Relaxed surfaces of Ti4O5 (I4/m)

Miller indices refer to the conventional cell with roughly a = 6.6 Å, c = 4.2 Å. A slab's termination, or an adsorbate's site, needn't be the most stable one. Unless it was free, the lattice is the bulk crystal's, which may come from another functional.

A (001) slab with H added as an adsorbate (1 H, 20 O and 16 Ti atoms), relaxed in RPBE with the first 18 atoms held:
37
Lattice="6.6903 0 0 0 6.6903 0 0 0 21.0055" pbc="T T F"
O 0 0 5.899
O 3.992 1.214 5.963
O 1.214 2.698 5.963
O 5.476 3.992 5.963
O 2.698 5.476 5.963
Ti 1.97 0.795 6.226
Ti 5.896 1.97 6.226
Ti 0.795 4.72 6.226
Ti 4.72 5.896 6.226
Ti 4.038 1.444 8.05
Ti 1.444 2.652 8.05
Ti 5.246 4.038 8.05
Ti 2.652 5.246 8.05
O 2.076 0.635 8.246
O 6.056 2.076 8.246
O 3.345 3.345 8.172
O 0.635 4.614 8.246
O 4.614 6.056 8.246
O 5.398 3.968 10.236
O 3.978 1.261 10.259
O 1.266 2.719 10.25
O 2.68 5.449 10.272
O 0 6.684 10.348
Ti 1.892 0.711 10.449
Ti 5.989 1.909 10.448
Ti 4.774 5.978 10.425
Ti 0.672 4.759 10.463
Ti 4.139 1.382 12.278
Ti 1.374 2.557 12.284
Ti 5.365 4.174 12.279
O 2.139 0.655 12.511
O 6.034 2.138 12.523
O 3.348 3.321 12.517
Ti 2.523 5.309 12.541
O 4.571 6.045 12.475
O 0.64 4.584 12.56
H 2.617 5.251 14.287

A (001) slab (20 O and 16 Ti atoms), relaxed in RPBE with the first 18 atoms held:
36
Lattice="6.6903 0 0 0 6.6903 0 0 0 21.0055" pbc="T T F"
O 0 0 5.899
O 3.992 1.214 5.963
O 1.214 2.698 5.963
O 5.476 3.992 5.963
O 2.698 5.476 5.963
Ti 1.97 0.795 6.226
Ti 5.896 1.97 6.226
Ti 0.795 4.72 6.226
Ti 4.72 5.896 6.226
Ti 4.038 1.444 8.05
Ti 1.444 2.652 8.05
Ti 5.246 4.038 8.05
Ti 2.652 5.246 8.05
O 2.076 0.635 8.246
O 6.056 2.076 8.246
O 3.345 3.345 8.172
O 0.635 4.614 8.246
O 4.614 6.056 8.246
O 3.977 1.267 10.261
O 1.267 2.704 10.256
O 5.423 3.98 10.259
O 2.712 5.421 10.263
O 0.001 6.687 10.336
Ti 1.896 0.688 10.453
Ti 5.995 1.898 10.454
Ti 0.696 4.783 10.458
Ti 4.793 6 10.452
Ti 4.142 1.377 12.279
Ti 1.369 2.558 12.277
Ti 5.321 4.139 12.278
Ti 2.544 5.311 12.281
O 2.133 0.652 12.535
O 6.044 2.127 12.542
O 4.557 6.041 12.535
O 3.347 3.345 12.606
O 0.641 4.567 12.551
